Relaxed structures: P63/mmc Sr(10-10) on Fm-3m HfN(100)

5 cells of Sr(10-10) on 15 of HfN(100), with [0001] along [01-3]; the film is strained by +0.5% and +0.2% in the plane and −0.1% along its normal. The learned potential PET-MAD placed the film on the substrate, for up to three pairs of terminations. DFT then relaxed up to 6 Å on each side of the interface, with the rest of the substrate held and the rest of the film rigid, and the same atoms of each slab alone.

The interface (Hf90N90Sr40), relaxed in r2SCAN+rVV10:
220
Lattice="3.192 6.3839 0 -19.1518 9.5759 0 0 0 40.32" pbc="T T F"
N -6.377 3.192 7.166
N -3.185 3.192 7.166
N 0.007 3.192 7.166
N -12.761 6.384 7.166
N -9.569 6.384 7.166
N -6.377 6.384 7.166
N -3.185 6.384 7.166
N 0.007 6.384 7.166
N -19.145 9.576 7.166
N -15.953 9.576 7.166
N -12.761 9.576 7.166
N -9.569 9.576 7.166
N -6.377 9.576 7.166
N -15.953 12.768 7.166
N -12.761 12.768 7.166
Hf -1.591 1.596 7.367
Hf -7.975 4.788 7.367
Hf -4.783 4.788 7.367
Hf -1.591 4.788 7.367
Hf 1.601 4.788 7.367
Hf -14.359 7.98 7.367
Hf -11.167 7.98 7.367
Hf -7.975 7.98 7.367
Hf -4.783 7.98 7.367
Hf -1.591 7.98 7.367
Hf -17.551 11.172 7.367
Hf -14.359 11.172 7.367
Hf -11.167 11.172 7.367
Hf -7.975 11.172 7.367
Hf -14.359 14.364 7.367
N -1.592 1.595 9.505
Hf -6.382 3.191 9.527
Hf -3.19 3.191 9.527
Hf 0.002 3.191 9.527
N -7.976 4.787 9.505
N -4.784 4.787 9.505
N -1.592 4.787 9.505
N 1.6 4.787 9.505
Hf -12.766 6.383 9.527
Hf -9.574 6.383 9.527
Hf -6.382 6.383 9.527
Hf -3.19 6.383 9.527
Hf 0.002 6.383 9.527
N -14.36 7.979 9.505
N -11.168 7.979 9.505
N -7.976 7.979 9.505
N -4.784 7.979 9.505
N -1.592 7.979 9.505
Hf -19.15 9.575 9.527
Hf -15.958 9.575 9.527
Hf -12.766 9.575 9.527
Hf -9.574 9.575 9.527
Hf -6.382 9.575 9.527
N -17.552 11.171 9.505
N -14.36 11.171 9.505
N -11.168 11.171 9.505
N -7.976 11.171 9.505
Hf -15.958 12.767 9.527
Hf -12.766 12.767 9.527
N -14.36 14.363 9.505
N 0 0 11.778
Hf -1.596 1.596 11.778
N -6.384 3.192 11.778
N -3.192 3.192 11.778
N 0 3.192 11.778
Hf -7.98 4.788 11.778
Hf -4.788 4.788 11.778
Hf -1.596 4.788 11.778
Hf 1.596 4.788 11.778
N -12.768 6.384 11.778
N -9.576 6.384 11.778
N -6.384 6.384 11.778
N -3.192 6.384 11.778
N 0 6.384 11.778
Hf -14.364 7.98 11.778
Hf -11.172 7.98 11.778
Hf -7.98 7.98 11.778
Hf -4.788 7.98 11.778
Hf -1.596 7.98 11.778
N -15.96 9.576 11.778
N -12.768 9.576 11.778
N -9.576 9.576 11.778
N -6.384 9.576 11.778
Hf -17.556 11.172 11.778
Hf -14.364 11.172 11.778
Hf -11.172 11.172 11.778
Hf -7.98 11.172 11.778
N -15.96 12.768 11.778
N -12.768 12.768 11.778
Hf -14.364 14.364 11.778
N -1.597 1.589 13.963
N -7.98 4.796 13.986
N -4.789 4.794 13.962
N -1.599 4.791 13.954
N 1.597 4.778 13.982
N -14.368 7.969 13.985
N -11.17 7.991 13.981
N -7.979 7.99 13.992
N -4.79 7.988 13.981
N -1.595 7.976 13.955
N -17.559 11.164 13.987
N -14.365 11.17 13.981
N -11.172 11.173 13.993
N -7.981 11.172 13.981
N -14.366 14.354 13.994
Hf -6.381 3.199 14.063
Hf -3.193 3.191 14.052
Hf -0.005 3.185 14.064
Hf -12.762 6.388 14.086
Hf -9.58 6.392 14.083
Hf -6.389 6.391 14.076
Hf -3.195 6.384 14.053
Hf 0.002 6.382 14.054
Hf -15.959 9.568 14.083
Hf -12.774 9.572 14.086
Hf -9.578 9.582 14.086
Hf -6.384 9.591 14.082
Hf -15.962 12.752 14.081
Hf -12.767 12.761 14.087
Hf -15.957 15.952 14.076
Hf -1.589 1.584 16.223
Hf -4.801 4.796 16.22
Hf -1.589 4.769 16.203
Hf -1.603 7.998 16.203
N -3.193 3.192 16.323
Hf -7.963 4.813 16.273
Hf 1.58 4.771 16.27
N -3.188 6.385 16.299
N -0.008 6.382 16.308
Hf -14.375 7.985 16.274
Hf -11.164 7.971 16.266
Hf -7.962 7.996 16.295
Hf -4.78 7.997 16.267
Hf -17.577 11.143 16.274
Hf -14.389 11.152 16.268
Hf -11.172 11.173 16.293
Hf -7.959 11.194 16.27
Hf -14.386 14.346 16.297
N -6.383 3.202 16.358
N -0.006 3.177 16.36
N -12.772 6.387 16.391
N -9.554 6.404 16.4
N -6.372 6.404 16.377
N 3.175 6.361 16.378
N -15.984 9.554 16.399
N -12.768 9.572 16.38
N -9.567 9.588 16.376
N -6.365 9.595 16.369
N -15.986 12.748 16.364
N -12.779 12.756 16.379
Hf -3.153 6.34 18.405
Hf -0.045 6.428 18.422
N -1.623 1.589 18.497
Hf -6.331 3.194 18.517
Hf -3.194 3.196 18.453
Hf -0.059 3.181 18.516
N -4.767 4.796 18.497
N -1.598 4.781 18.483
Hf -6.337 6.404 18.543
Hf 3.138 6.354 18.545
N -14.377 7.991 18.543
N -11.159 7.973 18.523
N -1.598 7.984 18.483
Hf -12.787 9.555 18.533
Hf -9.568 9.587 18.516
Hf -6.313 9.623 18.518
N -14.407 11.159 18.534
N -7.94 11.191 18.535
Hf -16.034 12.721 18.511
Hf -12.777 12.756 18.528
N -7.926 4.815 18.561
N 1.528 4.793 18.562
Hf -12.752 6.405 18.557
Hf -9.548 6.405 18.581
N -7.934 8.037 18.591
N -4.727 7.968 18.559
Hf -15.995 9.552 18.579
N -17.614 11.136 18.57
N -11.174 11.166 18.613
N -14.417 14.299 18.583
Sr 0.79 5.264 21.441
Sr -3.962 7.4 21.434
Sr -7.767 8.641 21.449
Sr -11.193 11.08 21.416
Sr -14.6 13.561 21.485
Sr -17.994 11.026 21.749
Sr -7.481 4.813 21.79
Sr -14.429 8.793 21.911
Sr -11.068 6.768 22.066
Sr -3.209 3.038 22.186
Sr -1.68 6.163 24.765
Sr -5.592 8.037 24.903
Sr -9.39 9.955 24.884
Sr -13.171 11.889 24.874
Sr -16.957 13.815 24.933
Sr -1.376 1.984 25.91
Sr -5.206 3.899 25.91
Sr -9.037 5.814 25.91
Sr -12.867 7.729 25.91
Sr -16.697 9.644 25.91
Sr 0.22 5.176 28.375
Sr -3.61 7.091 28.375
Sr -7.441 9.006 28.375
Sr -11.271 10.921 28.375
Sr -15.101 12.836 28.375
Sr -3.287 2.944 29.616
Sr -7.117 4.859 29.616
Sr -10.947 6.774 29.616
Sr -14.778 8.689 29.616
Sr -18.608 10.605 29.616
Sr -1.693 6.13 32.061
Sr -5.523 8.045 32.061
Sr -9.353 9.96 32.061
Sr -13.184 11.876 32.061
Sr -17.014 13.791 32.061
Sr -1.371 1.977 33.248
Sr -5.202 3.893 33.248
Sr -9.032 5.808 33.248
Sr -12.862 7.723 33.248
Sr -16.693 9.638 33.248

The strained slab of P63/mmc Sr(10-10) alone (Sr40), relaxed in r2SCAN+rVV10:
40
Lattice="3.192 6.3839 0 -19.1518 9.5759 0 0 0 25.6" pbc="T T F"
Sr 0.212 5.129 6.707
Sr -3.618 7.044 6.709
Sr -7.45 8.957 6.711
Sr -11.28 10.872 6.714
Sr -15.113 12.789 6.712
Sr -3.301 2.899 7.877
Sr -7.133 4.811 7.88
Sr -10.962 6.73 7.879
Sr -14.795 8.642 7.878
Sr -18.625 10.556 7.879
Sr -1.707 6.094 10.321
Sr -5.54 8.004 10.322
Sr -9.372 9.923 10.321
Sr -13.202 11.836 10.322
Sr -17.033 13.751 10.32
Sr -1.391 1.942 11.554
Sr -5.221 3.857 11.554
Sr -9.051 5.772 11.554
Sr -12.882 7.688 11.554
Sr -16.712 9.603 11.554
Sr 0.205 5.134 14.019
Sr -3.625 7.049 14.019
Sr -7.455 8.964 14.019
Sr -11.286 10.88 14.019
Sr -15.116 12.795 14.019
Sr -3.302 2.902 15.26
Sr -7.132 4.817 15.26
Sr -10.962 6.732 15.26
Sr -14.793 8.648 15.26
Sr -18.623 10.563 15.26
Sr -1.708 6.088 17.705
Sr -5.538 8.003 17.705
Sr -9.368 9.919 17.705
Sr -13.199 11.834 17.705
Sr -17.029 13.749 17.705
Sr -1.386 1.936 18.892
Sr -5.216 3.851 18.892
Sr -9.047 5.766 18.892
Sr -12.877 7.681 18.892
Sr -16.708 9.596 18.892
